Relaxed structures: TiTl on amorphous Al2O3

The learned potential PET-MAD made the oxide and the electrode by melting and quenching. DFT then relaxed the atoms toward forces of 0.1 eV/Å.

A periodic stack of oxide and electrode (Al58O87Ti26Tl26), relaxed in r2SCAN:
197
Lattice="10.5 0 0 0 10.5 0 0 0 27.4182" pbc="T T T"
O 8.639 2.368 0.116
O 0.531 6.681 0.23
O 8.561 8.282 0.342
Al 1.323 3.014 0.387
O 8.766 5.776 0.415
O 6.174 6.653 0.411
O 4.104 10.184 0.398
Al 8.174 10.098 0.457
O 3.121 2.539 0.616
Al 4.44 1.312 0.699
O 10.417 3.964 1.041
O 1.527 9.441 0.994
Al 4.844 5.723 1.086
Al 7.197 7.721 1.323
O 0.718 1.482 1.369
O 3.225 6.356 1.352
O 6.706 9.345 1.518
Al 10.175 5.628 1.602
Al 8.909 2.303 1.883
O 8.318 0.602 1.961
O 5.585 1.373 2.036
O 7.553 3.434 2.415
O 5.503 5.052 2.532
Al 1.737 9.5 2.717
Al 6.676 0.051 2.779
O 0.852 6.248 2.804
Al 2.542 6.512 2.945
O 7.15 7.023 2.965
Al 7.388 5.138 3.072
Al 0.751 1.308 3.151
Al 6.195 2.569 3.179
O 9.145 5.493 3.211
O 2.45 0.496 3.361
O 9.935 2.493 3.35
O 0.15 10.056 3.442
O 2.504 8.159 3.627
O 3.075 5.22 3.971
O 4.843 3.089 4.148
O 5.859 9.401 4.107
O 6.964 1.263 4.151
Al 4.874 4.899 4.241
Al 10.377 6.152 4.299
Al 6.382 7.711 4.395
O 6.787 4.688 4.691
O 5.071 6.611 4.901
O 1.195 1.99 4.958
Al 10.295 3.07 4.999
Al 2.383 0.739 5.141
O 0.182 7.718 5.106
Al 10.324 9.492 5.09
O 0.563 4.725 5.217
Al 2.183 8.221 5.456
Al 2.348 4.945 5.611
Al 5.098 10.04 5.638
O 4.02 0.992 5.747
Al 7.589 1.288 5.811
O 8.763 2.752 5.816
O 1.485 9.826 5.763
Al 4.699 2.658 5.868
O 7.285 7.796 5.917
O 8.933 10.219 5.897
O 3.938 8.76 6.051
Al 7.469 3.98 6.178
O 3.748 4.087 6.21
O 2.581 6.638 6.197
O 6.356 2.607 6.469
Al 4.319 7.064 6.451
O 6.533 10.449 6.59
Al 7.791 9.237 6.886
O 7.893 5.241 7.212
Al 7.184 6.746 7.497
O 5.395 6.757 7.774
O 7.88 8.186 8.301
Tl 0.087 2.235 8.667
Tl 2.314 5.205 9.182
Tl 0.278 9.633 9.468
Ti 4.984 6.863 9.74
Tl 5.664 3.809 10.045
Tl 4.632 9.765 9.963
Tl 7.778 0.715 10.076
Tl 2.908 2.307 10.325
Ti 7.444 8.362 10.302
Tl 10.003 4.735 10.454
Tl 2.547 7.678 11.282
Ti 8.075 3.058 11.54
Ti 7.173 5.959 11.463
Ti 10.08 7.178 11.668
Ti 5.393 1.412 11.759
Ti 0.525 2.419 12.052
Ti 2.665 0.009 12.166
Tl 4.227 5.318 12.246
Ti 5.372 8.514 12.528
Tl 10.044 10.2 12.504
Ti 1.406 5.218 12.748
Ti 8.101 8.056 13.082
Ti 3.151 2.604 13.193
Ti 7.139 0.002 13.31
Ti 9.05 5.023 13.316
Ti 6.257 3.326 13.52
Ti 8.812 2.04 13.985
Ti 4.391 0.267 14.222
Ti 3.102 8.393 14.227
Tl 6.272 6.207 14.348
Tl 0.285 7.483 14.443
Ti 1.512 0.479 14.598
Tl 0.686 3.387 14.781
Tl 3.144 5.392 15.267
Ti 6.133 8.973 15.337
Ti 8.896 9.97 15.384
Ti 6.982 1.33 15.917
Tl 7.955 4.133 15.974
Tl 3.218 2.113 16.22
Tl 8.432 7.247 16.42
Ti 3.315 9.39 16.66
Ti 9.576 1.815 16.756
Tl 5.216 3.958 17.229
Tl 5.102 7.027 17.246
Tl 1.601 7.176 17.425
Tl 0.688 10.133 17.409
Tl 0.032 4.686 17.571
Tl 5.351 0.147 17.957
Ti 8.194 10.463 18.395
Ti 7.306 2.462 18.887
Tl 2.737 1.588 19.282
Tl 10.153 2.098 19.524
O 1.942 5.915 19.974
O 9.621 7.258 19.972
O 7.734 4.432 20.169
O 7.836 9.566 20.245
O 4.79 4.556 20.31
O 6.225 2.095 20.539
Al 6.397 5.439 20.582
O 6.618 7.188 20.626
Al 0.52 6.596 20.706
Al 3.302 5.378 20.839
Al 8.336 7.956 20.849
Al 6.839 0.409 20.948
Al 9.118 3.949 21.199
Al 5.395 3.285 21.509
O 3.912 6.967 21.638
Al 5.354 8.088 21.583
O 5.175 9.88 21.571
O 10.406 5.136 21.677
O 1.127 7.676 22.028
O 2.699 4.358 22.262
O 6.027 4.801 22.357
O 7.366 0.724 22.546
O 8.812 7.667 22.621
O 4.56 2.244 22.686
O 8.669 3.358 22.724
Al 4.382 0.392 22.809
Al 1.022 4.729 22.99
Al 2.617 7.135 22.98
O 6.148 7.675 23.106
O 2.652 0.796 23.276
Al 2.81 2.732 23.317
Al 8.064 1.969 23.476
Al 10.443 7.601 23.505
Al 5.631 6.02 23.556
O 1.111 3.134 23.736
O 1.241 6.24 23.911
O 3.032 8.664 23.886
Al 7.751 7.636 24.109
O 0.238 9.357 24.083
O 4.005 6.31 24.172
Al 1.894 9.998 24.262
O 5.092 0.344 24.448
O 9.424 1.339 24.492
O 7.805 9.339 24.719
Al 5.153 2.076 24.815
O 6.87 2.379 24.762
O 3.676 3.059 24.884
O 6.822 6.148 24.886
Al 10.487 2.693 25.037
Al 9.38 10.139 25.001
O 9.367 7.291 25.079
Al 4.019 7.778 25.132
Al 6.269 9.9 25.44
O 9.774 4.139 25.584
O 5.402 8.477 25.777
O 1.95 10.194 26.013
O 0.9 2.017 26.384
Al 6.387 5.526 26.451
O 2.904 7.617 26.497
Al 7.09 2.262 26.593
Al 3.672 3.554 26.614
O 7.049 0.404 26.688
O 5.199 2.217 26.693
O 7.189 4.065 26.763
Al 9.516 7.111 26.825
O 9.702 10.264 26.76
O 2.137 4.488 26.92
O 4.709 4.967 26.899
Al 8.972 4.103 27.091
Al 2.832 9.255 27.23
Al 0.763 0.411 27.283
Al 2.154 6.202 27.254

A periodic stack of oxide and electrode (Al58O87Ti26Tl26), relaxed in r2SCAN:
197
Lattice="10.5 0 0 0 10.5 0 0 0 28.098" pbc="T T T"
O 4.975 0.727 0.067
O 2.335 1.543 0.146
O 7.252 2.301 0.263
O 2.162 9.614 0.469
O 6.777 7.368 0.57
Al 8.293 0.928 0.684
Al 2.145 7.783 0.805
O 4.057 7.783 1.042
Al 0.105 9.799 1.021
O 5.178 3.439 1.119
Al 6.974 3.955 1.173
O 0.282 2.907 1.256
Al 1.394 4.406 1.331
Al 2.499 0.562 1.56
O 2.172 6.15 1.607
O 0.523 8.112 1.704
O 10.346 5.128 2.02
O 9.013 0.086 2.093
Al 7.21 7.02 2.308
O 0.998 0.256 2.424
O 6.677 5.36 2.352
Al 4.177 3.089 2.529
O 7.95 3.336 2.506
Al 9.685 3.543 2.494
O 3.706 1.325 2.734
O 2.66 3.99 2.671
Al 0.008 6.741 2.703
Al 4.487 7.951 2.729
O 8.786 7.104 3.128
O 6.187 8.244 3.121
Al 2.647 5.685 3.225
Al 10.088 0.653 3.426
O 3.617 9.194 3.63
O 4.122 6.498 3.689
O 9.99 2.398 3.832
O 5.171 3.545 3.93
Al 7.034 4.297 3.91
O 1.2 6.297 4.009
Al 4.177 0.323 4.108
O 8.964 4.823 4.545
O 5.903 0.217 4.622
Al 6.406 8.988 4.79
O 6.754 5.899 4.899
Al 8.465 6.561 4.904
O 9.871 10.354 4.983
O 7.421 2.945 5.137
Al 9.193 3.222 5.234
Al 5.094 6.367 5.268
O 7.874 8.34 5.399
O 2.726 2.777 5.515
Al 4.319 3.578 5.522
Al 3.344 8.75 5.49
O 5.046 8.132 5.635
O 3.37 0.029 5.719
Al 6.571 1.541 5.794
Al 1.065 6.416 5.819
O 9.939 7.152 5.797
Al 9.493 8.856 5.983
O 4.299 5.152 6.126
O 2.198 7.701 6.088
O 5.002 2.139 6.409
O 10.178 2.397 6.48
O 1.024 4.839 6.499
Al 9.503 0.732 6.673
O 7.784 0.793 6.69
Al 3.321 1.502 6.7
Al 1.344 3.178 6.718
O 9.9 9.72 7.43
O 2.15 2.044 7.837
Tl 7.463 3.113 9.348
Tl 10.368 4.205 9.93
Tl 8.896 9.159 9.882
Tl 5.957 0.149 10.103
Tl 2.232 1.72 10.525
Tl 2.952 5.372 10.485
Tl 6.746 6.313 10.985
Tl 5.207 2.997 11.475
Tl 1.389 8.925 11.588
Tl 8.962 1.475 11.738
Tl 4.644 8.182 12.244
Tl 9.407 6.479 12.548
Ti 3.954 0.468 12.787
Ti 10.435 3.646 12.88
Ti 7.533 4.144 12.96
Ti 1.121 1.049 13.06
Ti 2.842 3.09 13.085
Ti 9.449 9.303 13.138
Ti 4.963 5.306 13.174
Tl 6.882 10.35 13.287
Tl 1.817 5.869 13.52
Ti 2.481 9.003 14.201
Ti 5.677 2.374 14.375
Ti 7.301 7.255 14.437
Ti 8.638 2.24 14.669
Ti 9.336 4.831 15.094
Ti -0.001 7.804 15.087
Ti 3.095 1.125 15.231
Ti 0.952 3.003 15.255
Tl 4.475 7.141 15.261
Ti 5.108 10.047 15.417
Tl 0.287 0.139 15.539
Tl 3.693 4.086 15.639
Ti 6.644 4.817 15.554
Ti 8.304 9.285 15.864
Ti 1.81 6.364 16.435
Ti 8.6 6.645 16.875
Ti 2.677 8.976 16.858
Ti 5.577 2.581 17.192
Ti 6.288 8.117 17.156
Ti 8.163 3.345 17.325
Tl 0.174 4.433 17.778
Tl 7.581 0.58 17.86
Tl 0.171 8.36 18.032
Tl 4.553 0.094 18.102
Tl 1.205 1.14 18.236
Tl 3.952 6.618 18.354
Tl 3.024 3.738 18.574
Tl 6.655 5.378 18.754
Ti 8.059 8.402 19.024
Ti 5.7 2.775 19.934
Tl 9.723 5.921 20.19
Al 3.784 10.359 20.563
O 7.122 1.774 20.961
O 7.852 8.443 20.993
O 4.465 1.457 21.19
O 2.258 9.847 21.154
O 9.811 0.612 21.523
O 9.804 3.463 21.512
O 4.73 3.911 21.528
O 1.842 2.011 21.689
Al 8.738 2.096 21.677
O 5.075 9.663 21.662
Al 7.426 6.808 21.778
Al 1.107 0.383 21.852
Al 8.834 9.625 21.907
Al 6.044 0.691 22.025
Al 3.496 2.707 22.064
O 5.53 6.879 22.09
Al 0.856 3.368 22.241
O 2.257 4.397 22.539
O 7.217 5 22.497
Al 5.462 5.14 22.485
Al 4.724 8.328 22.715
O 10.043 8.721 22.757
O 7.566 10.402 22.866
O 8.334 2.456 23.425
O 5.884 1.562 23.542
O 7.855 7.236 23.528
O 1.143 0.054 23.653
Al 8.168 4.189 23.723
O 3.2 8.437 23.673
O 3.625 2.684 23.914
O 0.566 2.787 23.954
Al 3.14 4.366 24.042
Al 9.374 7.922 24.102
O 4.757 5.14 24.192
Al 1.582 8.922 24.237
Al 7.547 1.052 24.285
O 5.526 8.719 24.272
O 9.56 4.934 24.587
Al 0.312 1.203 24.695
O 0.409 7.717 24.936
Al 6.9 7.876 24.88
Al 4.888 1.839 24.958
Al 0.474 4.056 25.14
O 9.197 0.621 25.172
Al 4.033 9.205 25.242
O 7.286 4.274 25.308
O 2.051 4.887 25.328
O 8.372 8.656 25.503
O 3.955 0.485 25.649
O 6.504 0.884 25.763
Al 5.631 4.891 25.804
O 2.314 9.254 25.873
O 6.541 6.649 26.139
O 1.226 1.361 26.156
O 5.067 3.171 26.296
Al 8.75 4.545 26.367
O 10.138 3.461 26.605
Al 9.023 10.035 26.608
Al 0.212 7.485 26.677
Al 2.519 0.318 26.836
O 5.077 8.805 26.753
O 9.367 6.312 26.874
Al 2.625 5.424 26.961
O 4.372 5.832 26.989
Al 5.981 10.329 27.085
O 1.752 6.946 27.331
Al 7.746 6.571 27.466
O 10.16 8.94 27.48
Al 0.687 2.287 27.693
Al 5.122 7.336 27.738
Al 5.491 2.337 27.846
O 1.943 4.112 27.823
O 7.627 4.838 27.844
O 7.622 10.11 27.754
O 9.899 0.834 27.944

A periodic stack of oxide and electrode (Al58O87Ti26Tl26), relaxed in r2SCAN:
197
Lattice="10.5 0 0 0 10.5 0 0 0 28.3631" pbc="T T T"
O 8.506 8.656 0.099
O 0.321 0.153 0.342
O 6.181 0.27 0.436
O 8.383 2 0.538
O 5.91 7.666 0.49
Al 6.65 6.122 0.805
Al 6.817 9.12 0.752
Al 9.579 7.444 0.884
Al 9.895 1.337 1.129
Al 3.587 6.221 1.425
Al 2.504 1.73 1.57
O 5.18 5.296 1.555
Al 2.077 8.967 1.597
O 8.195 6.635 1.73
Al 7.248 1.123 1.842
O 0.585 7.86 1.862
O 0.779 2.119 2.112
O 3.446 3.074 2.192
O 2.524 0.087 2.335
O 3.355 7.848 2.323
O 6.22 2.405 2.381
O 2.294 5.444 2.429
O 7.074 9.787 2.419
Al 5.174 3.743 2.592
O 9.013 0.973 2.656
Al 1.114 6.594 3.124
Al 8.345 6.188 3.414
O 10.095 5.765 3.538
Al 10.322 1.577 3.627
Al 2.671 3.966 3.557
O 7.284 4.872 3.836
O 4.334 4.475 4.038
Al 6.949 9.139 4.025
Al 2.47 0.458 4.099
O 8.179 7.794 4.232
Al 3.684 7.986 4.171
O 5.546 8.1 4.347
O 1.79 7.595 4.418
O 0.738 0.292 4.511
O 2.769 2.169 4.495
O 9.902 2.911 4.628
O 1.571 4.677 4.8
O 3.47 9.704 4.771
Al 10.279 4.634 4.979
O 6.947 10.422 5.308
Al 7.359 4.574 5.569
O 3.917 6.798 5.605
O 5.469 2.635 5.674
Al 4.445 5.095 5.663
O 8.875 5.646 5.787
Al 8.69 7.445 5.904
Al 3.79 2.379 5.99
Al 5.587 7.424 6.073
O 10.14 8.394 6.114
Al 6.764 1.619 6.202
O 6.043 5.601 6.225
Al 1.333 7.668 6.16
Al 0.306 10.088 6.159
O 7.931 3.004 6.281
Al 9.649 2.518 6.452
O 3.376 4.031 6.64
Al 3.501 9.855 6.596
Al 1.732 4.682 6.656
O 7.25 8.036 6.732
O 9.885 0.866 6.788
O 0.203 3.86 6.784
O 1.829 9.279 6.765
O 3.443 1.014 6.942
O 4.954 8.927 6.975
Al 6.586 9.692 7.005
O 1.435 6.286 7.107
O 6.733 0.74 7.706
Tl 6.407 4.608 9.621
Tl 4.331 1.66 9.746
Tl 8.824 2.415 9.796
Tl 2.771 7.51 10.241
Tl 8.23 7.611 10.496
Tl 1.115 0.205 10.678
Tl 5.545 9.467 10.668
Tl 1.084 3.212 11.322
Tl 3.907 4.49 11.51
Tl 8.329 0.221 11.931
Ti 5.022 7.207 12.4
Ti 10.399 8.835 12.554
Tl 7.124 5.251 12.668
Ti 6.281 2.534 12.797
Tl 9.991 6.112 12.938
Ti 2.728 9.071 12.87
Tl 3.404 1.636 13.007
Ti 2.412 6.411 13.088
Ti 9.255 2.933 13.358
Ti 5.439 10.094 13.506
Ti 7.596 8.372 13.715
Ti 0.696 0.676 13.977
Ti 1.175 4.041 14.004
Ti 4.406 4.554 14.409
Ti 7.75 0.993 14.51
Ti 4.283 7.816 14.786
Ti 1.318 8.348 15.043
Ti 7.265 3.725 15.158
Ti 5.282 1.942 15.297
Ti 3.355 10.209 15.382
Tl 6.725 6.517 15.751
Tl 9.29 9.46 15.842
Ti 9.992 2.198 15.983
Tl 2.497 2.579 16.015
Ti 6.124 9.595 16.028
Tl 9.835 5.322 16.061
Tl 2.532 5.973 16.336
Ti 5.125 4.282 16.994
Ti 1.202 10.437 17.199
Tl 7.298 1.77 17.308
Ti 3.106 8.651 17.61
Ti 0.428 7.782 17.735
Tl 4.196 0.822 18.042
Tl 5.168 6.812 18.445
Tl 7.609 4.614 18.539
Ti 9.357 0.378 18.568
Tl 7.133 9.107 18.61
Tl 0.796 2.384 18.749
Tl 3.314 3.796 19.073
Tl 10.442 5.317 19.241
Ti 2.449 6.684 19.619
Ti 1.456 9.2 19.701
O 9.041 1.017 20.453
Al 8.286 9.887 21.032
Al 7.99 2.103 21.402
O 10.094 9.309 21.419
O 2.248 9.826 21.511
O 6.746 3.362 21.572
O 2.903 6.533 21.562
O 4.528 1.378 21.821
O 6.574 5.971 21.773
O 7.14 0.557 21.916
Al 3.208 8.341 21.935
O 5.023 8.801 21.885
O 1.11 1.756 21.988
O 9.416 6.074 22.018
O 3.435 3.615 22.148
Al 5.182 3.036 22.234
O 9.095 3.312 22.155
Al 7.939 4.93 22.17
O 7.88 8.478 22.194
Al 0.733 10.463 22.164
Al 2.873 1.86 22.277
Al 6.339 7.58 22.287
Al 9.539 7.803 22.274
Al 5.515 10.487 22.365
Al 2.673 5.164 22.693
Al 0.2 3.099 22.802
O 0.97 4.709 23.064
O 2.878 8.163 23.692
O 10.476 7.542 23.798
Al 10.065 5.771 23.853
O 0.541 10.213 23.85
O 2.847 1.407 23.993
O 5.296 2.924 24
O 8.21 5.314 23.99
O 5.903 7.376 24.034
O 5.283 0.022 24.094
O 3.658 5.495 24.179
O 0.234 2.503 24.45
Al 4.134 7.227 24.549
Al 1.108 8.618 24.834
Al 1.333 0.963 24.886
Al 4.434 1.516 24.873
Al 7.011 6.237 24.961
Al 4.683 4.241 25.075
O 10.45 5.267 25.603
Al 5.546 9.63 25.643
O 5.816 5.302 25.745
O 1.968 9.984 25.797
O 3.742 3.002 25.901
Al 0.156 3.38 26.027
O 1.85 7.27 26.019
O 4.423 8.218 26.04
O 7.157 9.409 26.128
O 8.2 6.864 26.152
O 10.243 9.016 26.332
O 4.764 0.562 26.375
O 1.127 1.772 26.543
Al 8.558 8.584 26.637
O 9.074 3.599 26.804
Al 8.996 5.448 26.954
Al 1.267 5.913 27.047
Al 2.539 2.713 27.1
Al 3.084 7.917 27.15
O 1.514 4.144 27.159
Al 0.973 9.974 27.265
O 6.055 2.77 27.557
Al 5.149 1.368 27.881
Al 7.657 3.244 27.857
O 10.239 6.305 28.01
O 7.612 5.032 28.149
O 2.896 6.432 28.153
O 2.307 9.078 28.224
O 3.323 1.735 28.354

A periodic stack of oxide and electrode (Al58O87Ti26Tl26), relaxed in r2SCAN:
197
Lattice="10.5 0 0 0 10.5 0 0 0 27.3265" pbc="T T T"
O 8.136 3.053 0.003
O 9.098 5.669 0.026
O 8.482 0.327 0.198
Al 5.102 5.14 0.382
O 5.476 3.325 0.455
O 6.051 6.599 0.598
Al 7.881 6.889 0.603
O 3.773 8.555 0.59
O 3.38 5.187 0.838
Al 5.612 8.411 1.029
Al 2.241 7.6 1.136
O 4.528 0.77 1.214
O 0.894 6.278 1.268
Al 2.923 10.23 1.313
Al 0.809 2.094 1.365
Al 7.011 3.107 1.39
O 7.433 8.494 1.422
Al 8.647 0.637 1.882
O 1.692 3.47 1.872
O 1.651 9.082 2.006
O 2.066 1.071 2.124
O 7.054 1.464 2.193
O 8.633 6.551 2.283
O 9.853 1.892 2.358
O 6.874 4.497 2.383
Al 2.364 5.064 2.374
O 9.465 9.729 2.506
O 5.356 9.301 2.614
Al 10.335 6.228 2.714
O 2.927 6.827 2.702
Al 5.529 0.606 2.776
Al 8.523 8.283 2.839
Al 2.757 2.439 3.145
O 3.526 4.079 3.413
Al 0.549 9.354 3.502
O 4.334 1.58 3.724
O 0.888 5.182 3.656
Al 6.841 5.571 3.766
O 5.597 6.865 3.758
O 10.155 7.71 3.75
Al 10.188 1.928 4.116
Al 3.844 7.112 4.162
Al 6.006 8.714 4.232
O 1.43 2.291 4.434
O 6.429 0.04 4.461
O 7.75 8.199 4.456
O 10.249 0.228 4.613
O 8.564 2.458 4.709
O 1.695 8.927 4.873
Al 4.245 4.425 5.004
O 6.015 4.534 5.035
O 8.286 5.572 4.952
O 4.383 8.581 5.077
O 3.132 5.839 5.278
Al 9.159 7.216 5.33
Al 7.492 1.113 5.389
Al 1.363 5.215 5.368
Al 4.666 1.682 5.498
Al 7.631 3.829 5.682
Al 3.079 9.436 5.937
O 6.284 2.202 5.984
O 3.628 3.086 5.952
O 0.308 6.463 6.003
O 3.359 0.653 6.107
Al 2.013 2.19 6.169
Al 1.017 8.027 6.394
O 9.865 8.689 6.403
Al 10.001 10.456 6.353
O 1.053 3.841 6.48
O 8.436 0.613 6.785
O 0.802 1.038 7.002
O 8.641 3.533 7.137
O 2.392 8.545 7.271
Al 10.3 3.873 7.833
Tl 4.542 6.275 8.327
Ti 8.411 1.858 8.442
Tl 7.316 8.281 8.373
Tl 5.519 3.09 8.87
Ti 0.626 1.351 8.951
Tl 7.797 5.283 9.384
Tl 3.561 0.406 9.533
Tl 0.312 6.026 9.835
Tl 2.52 3.338 10.009
Tl 6.542 0.033 10.367
Ti 10.034 3.27 10.623
Ti 9.304 0.684 10.964
Tl 9.056 8.11 11.009
Tl 6.005 6.963 11.132
Tl 1.344 9.542 11.096
Tl 2.995 6.67 11.274
Tl 7.333 2.953 11.382
Ti 4.725 4.323 11.641
Ti 1.178 1.688 12.128
Ti 4.4 9.247 12.273
Ti 1.233 4.521 12.357
Ti 8.75 5.374 12.744
Tl 4.144 1.652 12.799
Ti 0.638 7.319 12.914
Ti 7.146 8.868 12.973
Ti 7.089 0.776 13.336
Ti 9.433 2.657 13.443
Ti 9.834 10.02 13.415
Ti 6.187 3.665 13.923
Ti 5.942 6.507 13.922
Ti 3.496 4.606 14.009
Ti 2.15 10.124 13.955
Tl 3.166 7.425 14.544
Ti 8.84 7.247 14.675
Tl 1.612 2.744 14.846
Ti 0.221 5.402 14.846
Ti 5.216 9.54 14.849
Ti 7.936 4.922 15.43
Ti 0.535 8.5 15.467
Ti 8.086 9.699 15.537
Ti 10.331 0.801 15.715
Tl 4.471 1.905 15.916
Tl 7.556 1.999 15.936
Tl 5.05 5.111 16.604
Tl 6.803 7.49 16.804
Tl 2.661 9.976 16.803
Tl 9.984 3.404 17.069
Tl 2.043 6.023 17.232
Ti 9.571 6.367 17.445
Tl 9.851 9.273 18.006
Tl 2.428 2.888 18.109
Tl 5.521 10.189 18.495
O 9.754 5.877 19.392
O 0.324 0.433 20.244
Al 0.204 7.247 20.254
O 3.177 0.488 20.402
Al 9.309 4.575 20.496
O 7.555 4.205 20.686
O 1.696 8.286 20.685
Al 1.717 10.074 20.744
O 8.085 1.58 20.803
O 10.462 3.278 20.904
Al 9.782 1.529 21.02
O 5.164 2.833 21.224
O 1.271 5.914 21.157
O 9.512 8.051 21.207
Al 3.747 1.748 21.384
Al 6.914 2.648 21.418
Al 1.314 4.201 21.703
O 6.714 7.185 21.673
O 2.82 3.278 21.763
Al 7.384 5.55 21.849
Al 2.372 7.151 21.995
O 9.137 5.423 22.107
Al 8.144 8.264 22.191
Al 4.387 4.164 22.288
O 3.808 5.89 22.255
O 3.892 8.324 22.305
Al 5.158 7.099 22.604
O 1.841 10.297 22.593
O 9.739 1.064 22.828
O 6.069 4.903 22.782
O 7.443 9.689 22.811
O 4.267 0.876 22.94
Al 3.478 9.811 23.112
O 6.85 1.993 23.208
O 0.815 4.598 23.323
Al 8.058 0.665 23.402
Al 10.193 6.198 23.436
O 1.259 7.398 23.567
Al 0.714 0.633 23.654
O 8.637 7.304 23.654
O 4.607 3.497 24.005
Al 5.252 1.852 24.051
O 5.759 6.932 24.289
O 1.319 2.089 24.538
Al 5.555 5.035 24.594
Al 0.502 3.746 24.798
O 3.374 9.148 24.785
Al 7.473 6.955 24.907
Al 1.627 8.483 25.021
O 9.909 5.605 25.122
O 0.857 10.122 25.09
O 8.18 0.475 25.196
O 9.419 3.073 25.263
O 7.182 5.188 25.391
O 4.983 1.067 25.654
O 4.458 5.061 26.008
Al 1.683 1.21 26.068
Al 8.619 4.444 26.116
O 1.303 4.595 26.219
Al 4.244 9.798 26.213
O 7.997 7.928 26.292
Al 9 1.687 26.401
Al 7.629 9.703 26.447
O 1.405 7.533 26.528
O 2.959 2.571 26.7
Al 2.942 4.325 26.654
Al 0.314 6.064 26.726
O 5.881 9.382 26.785
O 2.741 0.061 26.884
O 0.281 1.641 27.088
Al 4.524 1.921 27.186
